Relaxed surfaces of V5GaCr2Al4O18 (P-1)

Miller indices refer to the conventional cell with roughly a = 4.9 Å, b = 5.3 Å, c = 21.8 Å, alpha = 96.5°, beta = 90.3°, gamma = 89.7°. A slab's termination, or an adsorbate's site, needn't be the most stable one. Unless it was free, the lattice is the bulk crystal's, which may come from another functional.

A (001) slab (8 Al, 4 Cr, 2 Ga, 36 O and 10 V atoms), relaxed in r2SCAN:
60
Lattice="4.897 0 0 -0.0019 5.3265 0 0 0 34.8068" pbc="T T F"
O 4.14 1.797 7.326
O 3.23 4.456 7.319
V 2.602 0.901 7.732
V 4.784 3.539 7.784
O 1.539 2.435 8.376
O 0.951 5.096 8.393
Cr 2.482 3.995 9.139
Ga 0.073 1.248 9.208
O 3.247 0.466 9.571
O 4.193 3.12 9.633
O 0.797 1.402 10.954
O 1.689 4 10.989
Al 0.042 3.19 11.329
Cr 2.497 0.499 11.396
O 3.434 2.116 12.05
O 4.008 4.636 12.02
Al 2.49 3.538 12.742
V 0.031 0.886 12.774
O 0.844 2.746 13.108
O 1.821 5.321 13.201
O 3.228 3.593 14.453
O 4.155 0.86 14.584
Al 2.502 0.074 14.908
V 0.039 2.745 14.901
O 1.546 1.519 15.613
O 1.026 4.332 15.64
Al 0.047 0.424 16.317
V 2.512 3.096 16.323
O 3.301 4.963 16.649
O 4.233 2.248 16.766
O 0.735 0.483 18.041
O 1.665 3.095 18.158
Al 0.024 2.307 18.49
V 2.454 4.962 18.484
O 3.422 1.212 19.194
O 3.94 3.725 19.167
Al 2.465 2.657 19.899
V 0.03 5.313 19.906
O 0.813 1.871 20.223
O 1.738 4.465 20.353
O 3.145 2.736 21.606
O 4.122 5.311 21.699
V 0.04 1.845 22.033
Al 2.476 4.519 22.065
O 1.534 0.615 22.757
O 0.958 3.422 22.787
Cr 2.471 2.232 23.411
Al 0.027 4.868 23.478
O 3.277 4.058 23.818
O 4.17 1.329 23.853
O 1.72 2.265 25.236
O 0.773 4.938 25.174
Ga 4.894 1.483 25.599
Cr 2.484 4.063 25.668
O 3.429 0.296 26.43
O 4.015 2.962 26.413
V 0.182 4.518 27.023
V 2.366 1.83 27.074
O 0.828 0.934 27.481
O 1.736 3.602 27.487

A (110) slab (24 Al, 12 Cr, 6 Ga, 108 O and 30 V atoms), relaxed in r2SCAN:
180
Lattice="7.2369 0 0 -1.9596 21.7813 0 0 0 24.1157" pbc="T T F"
O 5.095 19.784 7.208
O 5.643 0.529 7.341
O 0.414 18.49 7.304
O 3.117 1.652 7.4
O 1.724 4.174 7.442
O 4.972 7.763 7.44
O 1.024 11.37 7.388
O 4.291 14.964 7.378
O 6.439 5.286 7.515
O 2.506 8.879 7.506
O 5.784 12.487 7.467
O 1.839 16.075 7.475
V -0.431 20.18 7.681
V 3.398 20.476 7.693
Cr 1.344 2.336 7.826
V 4.698 6.002 7.839
V 0.713 9.57 7.809
V 4.002 13.201 7.765
Cr 0.052 16.703 7.824
Ga 4.817 2.229 7.855
Al 0.214 12.987 7.909
Al 3.471 16.618 7.919
Al 0.878 5.754 7.951
Al 4.149 9.387 7.971
O 1.084 0.324 8.229
O 3.767 11.152 8.347
O -0.13 14.739 8.338
O 5.33 17.038 8.304
O 3.104 18.382 8.305
O 1.513 20.638 8.336
O 6.695 2.686 8.386
O 4.427 4.025 8.429
O 0.517 7.516 8.373
O 5.982 9.844 8.408
O 2.068 13.44 8.363
O 2.734 6.235 8.45
V 2.942 0.594 9.069
V 6.601 0.668 9.061
V 1.974 11.493 9.131
Al 5.57 11.519 9.135
Al 1.632 15.091 9.111
V 5.245 15.112 9.148
Cr 1.293 18.758 9.061
Al 6.239 4.297 9.194
Cr 2.62 4.352 9.19
Al 2.255 7.903 9.168
V 5.925 7.909 9.221
Ga 4.919 18.705 9.158
O -0.551 19.437 9.529
O 4.149 20.532 9.527
O 4.735 1.334 9.61
O 2.101 2.485 9.568
O 0.713 4.954 9.636
O 3.964 8.586 9.634
O 0.039 12.163 9.563
O 4.707 13.246 9.613
O 3.303 15.795 9.581
O 0.731 16.89 9.604
O 5.398 6.056 9.684
O 1.409 9.61 9.67
O 1.081 14.609 10.838
O 2.412 0.163 10.925
O 7.058 1.239 10.926
O 5.723 3.809 10.915
O 1.728 7.419 10.897
O 5.036 11.038 10.862
O 4.363 18.185 10.918
O 1.787 19.356 10.91
O 3.181 4.876 11.045
O 6.422 8.516 11.036
O 2.484 12.088 10.99
O 5.768 15.733 10.96
Ga 1.537 1.978 11.325
Al 4.187 12.77 11.315
Al 0.214 16.398 11.329
V 3.531 20.039 11.319
Cr 5.209 1.941 11.38
Al 4.853 5.543 11.382
V 1.266 5.577 11.414
Al 0.895 9.146 11.359
V 4.5 9.157 11.416
V 0.569 12.786 11.365
Cr 3.867 16.326 11.364
V -0.067 20.007 11.375
O 0.468 10.837 12.027
O 6.003 13.159 12.023
O 3.798 14.429 12.012
O 2.039 16.709 11.995
O -0.228 18.041 12.035
O 5.01 0.039 12.064
O 3.404 2.331 12.08
O 1.137 3.663 12.12
O 6.614 5.943 12.103
O 4.41 7.212 12.092
O 2.707 9.535 12.088
O 5.402 20.333 12.053
V 3.242 0.365 12.741
V 5.912 11.215 12.7
V 1.91 14.795 12.701
Al 5.559 14.828 12.734
Cr 5.203 18.43 12.735
V 6.881 0.333 12.796
Al 2.962 3.973 12.787
Cr 6.545 4.046 12.751
V 2.606 7.586 12.751
Al 6.226 7.602 12.801
Al 2.28 11.226 12.756
Ga 1.638 18.394 12.791
O 0.691 8.283 13.125
O 3.991 11.856 13.08
O -0.005 15.495 13.07
O 1.387 1.016 13.205
O 6.05 2.186 13.197
O 4.644 4.639 13.156
O 1.448 12.953 13.219
O 4.69 16.563 13.201
O 3.355 19.133 13.189
O 0.763 20.209 13.19
O 2.094 5.763 13.278
O 5.377 9.334 13.254
O 1.766 10.761 14.446
O 5.014 14.316 14.431
O 2.445 3.481 14.512
O -0.128 4.577 14.535
O 5.705 7.126 14.503
O -0.789 11.786 14.482
O 2.462 15.418 14.48
O 1.075 17.887 14.547
O -1.559 19.038 14.505
O 3.726 0.934 14.586
O 3.137 8.209 14.552
O 4.303 21.622 14.59
Al 0.92 12.469 14.947
V 4.487 12.463 14.895
Cr 0.555 16.02 14.926
Al 4.173 16.075 14.921
Ga 5.493 1.666 14.958
Al 1.543 5.28 15.005
V 5.167 5.26 14.967
V 1.201 8.878 14.985
Al 4.842 8.853 14.981
V 0.234 19.778 15.046
Cr 1.882 1.614 15.055
V 3.811 19.704 15.054
O 4.43 10.528 15.708
O 2.659 12.856 15.743
O 0.441 14.136 15.665
O -1.252 16.347 15.686
O 3.717 17.685 15.729
O 0.071 1.99 15.811
O 5.082 3.333 15.811
O 3.306 5.633 15.777
O 1.108 6.932 15.752
O -0.591 9.219 15.768
O -0.298 21.515 15.78
O 2.092 20.048 15.886
Al -0.973 10.985 16.144
Al -0.296 3.754 16.196
Al 2.961 7.384 16.207
Al 2.298 14.618 16.165
Cr 3.123 3.668 16.292
V 2.463 10.802 16.306
V 5.714 14.369 16.276
Cr 1.832 18.036 16.289
Ga 5.596 18.143 16.26
V 3.606 0.192 16.435
V 6.411 7.171 16.35
V 5.055 21.677 16.422
O 1.336 4.297 16.641
O 4.628 7.884 16.649
O 0.67 11.492 16.61
O 3.973 15.085 16.6
O 6.121 5.407 16.738
O 2.151 9.002 16.727
O 5.44 12.608 16.675
O 1.451 16.198 16.674
O 0.059 18.72 16.715
O 2.761 1.881 16.812
O 4.77 19.843 16.774
O 5.317 0.587 16.909

A (1-10) slab (24 Al, 12 Cr, 6 Ga, 108 O and 30 V atoms), relaxed in r2SCAN:
180
Lattice="7.2342 0 0 -1.8618 21.7899 0 0 0 24.0723" pbc="T T F"
O 0.547 1.866 7.292
O -0.636 16.282 7.333
O 2.597 19.932 7.337
O 0.112 21.1 7.3
O 5.24 3.14 7.449
O 3.943 5.513 7.444
O -0.002 9.095 7.413
O 3.29 12.66 7.438
O 0.693 13.913 7.424
O 3.911 17.439 7.383
O 1.333 6.743 7.493
O 4.633 10.326 7.496
V 2.258 1.103 7.721
V 1.518 12.205 7.74
V 4.844 15.777 7.746
Ga 4.333 19.201 7.746
V 6.057 1.419 7.757
Cr 2.131 5.022 7.849
V 5.504 8.618 7.798
Cr 0.836 19.357 7.811
Al 5.628 4.822 7.934
Al 1.685 8.42 7.948
Al 4.984 12.022 7.945
Al 1.032 15.607 7.889
O 4.619 21.229 8.185
O 4.133 0.904 8.334
O 0.181 4.599 8.339
O -0.471 11.819 8.35
O 2.809 15.406 8.345
O -1.079 18.946 8.273
O 2.543 3.15 8.363
O 5.935 6.71 8.364
O 3.483 8.216 8.356
O 1.974 10.274 8.391
O 5.281 13.883 8.365
O 1.315 17.488 8.389
V -0.913 20.91 9.013
V 2.738 20.922 9.004
Cr 0.724 2.785 9.112
Al 0.363 6.402 9.148
V 3.995 6.479 9.102
Al 3.672 10.027 9.147
Al -0.259 13.609 9.117
Cr -0.591 17.183 9.099
Al 3.035 17.227 9.105
Ga 4.235 2.858 9.167
V 0.052 10.036 9.2
V 3.35 13.684 9.164
O 1.491 1 9.546
O 0.217 15.369 9.534
O 3.534 18.996 9.539
O 0.937 20.178 9.527
O 6.163 2.076 9.606
O 4.859 4.641 9.617
O 2.175 5.709 9.63
O 0.904 8.153 9.613
O 5.489 9.314 9.645
O 4.185 11.771 9.613
O 1.531 12.924 9.603
O 4.84 16.536 9.593
O 2.584 16.663 10.837
O -1.379 20.304 10.84
O 3.805 2.209 10.922
O 1.244 3.392 10.95
O -0.061 5.819 10.859
O 3.255 9.438 10.863
O -0.697 13.042 10.861
O 3.27 21.369 10.873
O 4.535 6.991 10.988
O 0.625 10.614 10.993
O 3.899 14.253 10.982
O -0.097 17.763 10.955
Al 1.752 5.128 11.328
Al 1.123 12.375 11.311
Al 4.421 15.997 11.31
Ga 0.489 19.531 11.266
Cr 4.073 19.585 11.312
V 2.037 1.539 11.357
V 5.677 1.479 11.379
Cr 5.373 5.205 11.396
Al 5.046 8.74 11.353
V 1.439 8.753 11.377
V 4.733 12.372 11.37
V 0.8 15.972 11.36
O 3.465 4.887 12.044
O 2.804 12.133 12.019
O 1.33 14.202 12.022
O -1.122 15.694 12.022
O 4.614 17.801 12.029
O 2.22 19.248 12.001
O 0.657 21.502 12.005
O 0.188 1.186 12.067
O 5.859 3.44 12.071
O 1.967 6.995 12.05
O -0.485 8.487 12.051
O 5.275 10.556 12.053
V 0.045 6.716 12.713
V 3.346 10.317 12.702
V -0.595 13.935 12.695
Al 3.032 13.948 12.72
Cr 2.705 17.483 12.676
Al -0.908 17.56 12.744
V -1.193 21.15 12.715
V 2.402 21.208 12.693
Cr 4.006 3.103 12.761
Ga 0.356 3.157 12.806
Al 3.658 6.691 12.762
Al -0.279 10.314 12.763
O 0.941 4.925 13.118
O 4.179 8.435 13.09
O 0.219 12.074 13.079
O 3.544 15.697 13.084
O -0.4 19.296 13.123
O 4.273 20.479 13.15
O 4.809 1.319 13.199
O 2.223 2.384 13.232
O 5.494 6.025 13.236
O 1.541 9.646 13.212
O 4.823 13.25 13.209
O 0.906 16.869 13.213
O 2.59 13.374 14.428
O -1.331 16.979 14.443
O -0.093 2.51 14.545
O 4.545 3.692 14.533
O 3.238 6.152 14.479
O 0.627 7.319 14.539
O -0.686 9.764 14.47
O 3.894 10.917 14.46
O -0.059 14.535 14.46
O 3.22 18.047 14.456
O 1.916 20.612 14.466
O -0.646 21.688 14.525
V 4.728 9.004 14.908
V 0.793 12.652 14.873
Al 4.407 12.661 14.926
Al 0.482 16.286 14.924
Ga 3.844 19.83 14.906
Cr 1.435 5.505 14.973
Al 5.044 5.461 14.967
Al 1.103 9.079 14.956
V 4.084 16.209 14.97
Cr 0.121 19.903 14.961
V 1.758 1.779 15.059
V 5.341 1.766 15.069
O 6.763 5.2 15.683
O 5.27 7.282 15.727
O 2.797 8.805 15.707
O 1.315 10.869 15.724
O 6.105 12.414 15.682
O 4.595 14.472 15.717
O 2.144 15.978 15.709
O 0.664 18.089 15.733
O 5.536 19.538 15.709
O 3.946 21.784 15.738
O 1.923 3.742 15.8
O 3.46 1.46 15.887
Al 3.095 10.666 16.127
Al -0.841 14.268 16.124
Al 2.451 17.866 16.138
Al -0.187 7.082 16.183
Cr -1.286 17.666 16.224
Cr 0.008 3.331 16.262
Ga 3.746 3.487 16.327
V 3.235 6.911 16.327
V -0.673 10.483 16.333
V 2.575 14.07 16.274
V 2.022 21.269 16.316
V -1.413 21.585 16.351
O 0.152 8.775 16.649
O 4.789 10.028 16.635
O 3.446 12.363 16.576
O -0.488 15.945 16.579
O 4.136 17.175 16.629
O 2.839 19.549 16.623
O 5.482 2.756 16.735
O 4.168 5.249 16.689
O 1.481 6.406 16.739
O 0.847 13.593 16.66
O 0.733 1.588 16.772
O 0.298 20.822 16.78

A (01-3) slab (24 Al, 12 Cr, 6 Ga, 108 O and 30 V atoms), relaxed in r2SCAN:
180
Lattice="4.897 0 0 -0.0669 25.508 0 0 0 27.75" pbc="T T F"
V 2.444 1.464 7.669
Al -0.035 14.115 8.034
Al -0.028 22.647 8.036
O 4.14 1.352 8.14
Ga 4.874 5.695 8.099
Al 2.386 9.884 8.077
O 3.947 12.698 8.14
O 1.645 14.083 8.148
O 4.109 18.31 8.112
Al 2.417 18.373 8.053
O 1.645 19.869 8.102
O 4.048 24.126 8.069
O 1.561 25.479 8.109
O 1.649 2.93 8.228
O 3.961 4.183 8.242
O 1.738 5.627 8.219
O 4.019 7.231 8.216
O 1.519 8.446 8.18
O 4.076 9.873 8.211
O 1.576 11.369 8.169
O 4.059 15.603 8.157
O 1.53 16.929 8.155
O 4.003 21.193 8.163
O 1.66 22.579 8.175
V 2.441 15.558 9.149
V -0.044 19.766 9.112
Cr 2.437 24.067 9.137
Cr 2.404 7.116 9.247
V 4.846 11.319 9.17
V 4.866 2.829 9.256
V -0.063 25.494 9.32
V 2.412 12.738 9.417
V -0.036 16.958 9.41
Cr 2.426 21.171 9.352
Cr 2.41 4.275 9.475
V 4.854 8.516 9.466
O 3.211 22.716 10.368
O 0.867 24.071 10.403
O 3.172 25.4 10.42
O 0.748 1.534 10.495
O 3.326 2.851 10.54
O 0.695 4.25 10.532
O 3.218 5.817 10.536
O 0.868 7.057 10.534
O 0.756 10.047 10.544
O 3.33 11.286 10.521
O 0.672 12.677 10.482
O 3.25 14.283 10.5
O 0.929 15.489 10.488
O 3.151 16.917 10.485
O 0.78 18.491 10.466
O 3.328 19.727 10.473
O 0.734 21.065 10.457
O 3.086 8.455 10.56
Ga -0.014 22.603 11.295
V 2.381 1.411 11.421
Al 4.857 5.719 11.435
Al 2.394 9.935 11.43
Al -0.019 14.157 11.389
Al 2.415 18.389 11.372
Al 4.852 11.325 11.842
Al 2.426 15.56 11.81
Al -0.031 19.788 11.801
V 2.45 24.11 11.772
Al 2.407 7.117 11.862
Ga 4.846 2.93 11.976
O 1.464 14.213 12.649
O 4.073 15.416 12.644
O 1.753 17.059 12.63
O 4.136 21.27 12.638
O 1.465 5.778 12.706
O 4.05 7 12.711
O 1.687 8.609 12.709
O 3.881 10.002 12.696
O 1.59 11.204 12.68
O 4.162 12.828 12.665
O 3.936 18.434 12.658
O 1.621 19.638 12.661
O 1.485 22.675 12.685
O 4.1 23.963 12.7
O 1.7 0.14 12.801
O 3.935 1.473 12.8
O 1.646 2.801 12.806
O 4.106 4.476 12.753
V 2.438 12.766 13.63
V -0.042 16.946 13.608
Cr 2.426 21.206 13.615
V 0 0.047 13.724
Cr 2.393 4.369 13.737
V 4.853 8.549 13.665
Cr 2.431 18.342 14.013
V 4.824 22.665 14.026
Cr 2.397 1.505 14.135
V 4.866 5.766 14.143
V 2.386 9.946 14.121
V -0.03 14.162 14.085
O 3.177 19.91 14.944
O 3.123 22.571 14.949
O 3.137 14.102 15.042
O 0.773 15.712 15.039
O 3.359 16.933 15.045
O 0.717 18.236 14.997
O 0.888 21.238 14.95
O 3.338 0.036 15.065
O 0.687 1.441 15.112
O 3.202 3.073 15.089
O 0.887 4.277 15.092
O 3.071 5.653 15.121
O 0.75 7.296 15.107
O 3.359 8.499 15.102
O 0.662 9.883 15.086
O 3.234 11.507 15.071
O 0.943 12.709 15.054
O 0.657 24.256 15.051
Ga -0.022 19.781 15.774
Al 4.854 2.924 15.949
Al 2.397 7.151 15.94
Al -0.028 11.387 15.909
Al 2.417 15.595 15.888
V 2.306 24.109 15.978
Al 2.43 12.777 16.321
Al -0.033 16.992 16.315
V 2.442 21.3 16.329
Al 2.409 4.322 16.378
Al 4.843 8.554 16.362
Ga 4.837 0.108 16.455
O 1.493 11.425 17.229
O 4.067 12.665 17.207
O 1.737 14.257 17.191
O 3.955 15.655 17.217
O 1.606 16.894 17.215
O 4.128 18.462 17.218
O 1.498 19.861 17.211
O 4.089 1.646 17.293
O 1.495 2.984 17.278
O 4.044 4.22 17.284
O 1.673 5.794 17.266
O 3.895 7.223 17.263
O 1.573 8.429 17.251
O 4.152 10.035 17.268
O 4.076 21.177 17.255
O 1.585 22.82 17.33
O 3.89 24.148 17.347
O 1.546 25.504 17.382
V 4.86 5.754 18.34
V 2.412 9.973 18.334
V -0.03 14.195 18.285
Cr 2.414 18.436 18.275
Cr 2.398 1.54 18.398
V 4.819 22.726 18.43
Cr 2.419 15.596 18.504
V -0.043 19.883 18.494
V 4.867 2.945 18.639
V 2.383 7.153 18.602
V -0.023 11.392 18.58
Cr 2.32 24.152 18.614
O 0.748 12.838 19.539
O 0.804 15.48 19.535
O 3.085 17.084 19.532
O 0.862 18.528 19.508
O 3.175 19.782 19.522
O 3.163 0.132 19.575
O 0.82 1.518 19.587
O 3.179 2.842 19.648
O 0.714 4.402 19.639
O 3.293 5.782 19.595
O 0.765 7.108 19.593
O 3.179 8.628 19.603
O 0.877 10.013 19.61
O 3.247 11.342 19.582
O 3.305 14.265 19.57
O 0.683 21.359 19.61
O 3.196 22.74 19.641
Al 4.851 0.064 19.714
Al 2.406 4.338 19.698
Al 4.859 8.596 19.717
Al 2.438 12.828 19.674
Ga 4.846 17.016 19.652
O 0.709 24.093 19.682
V 2.379 21.247 20.082
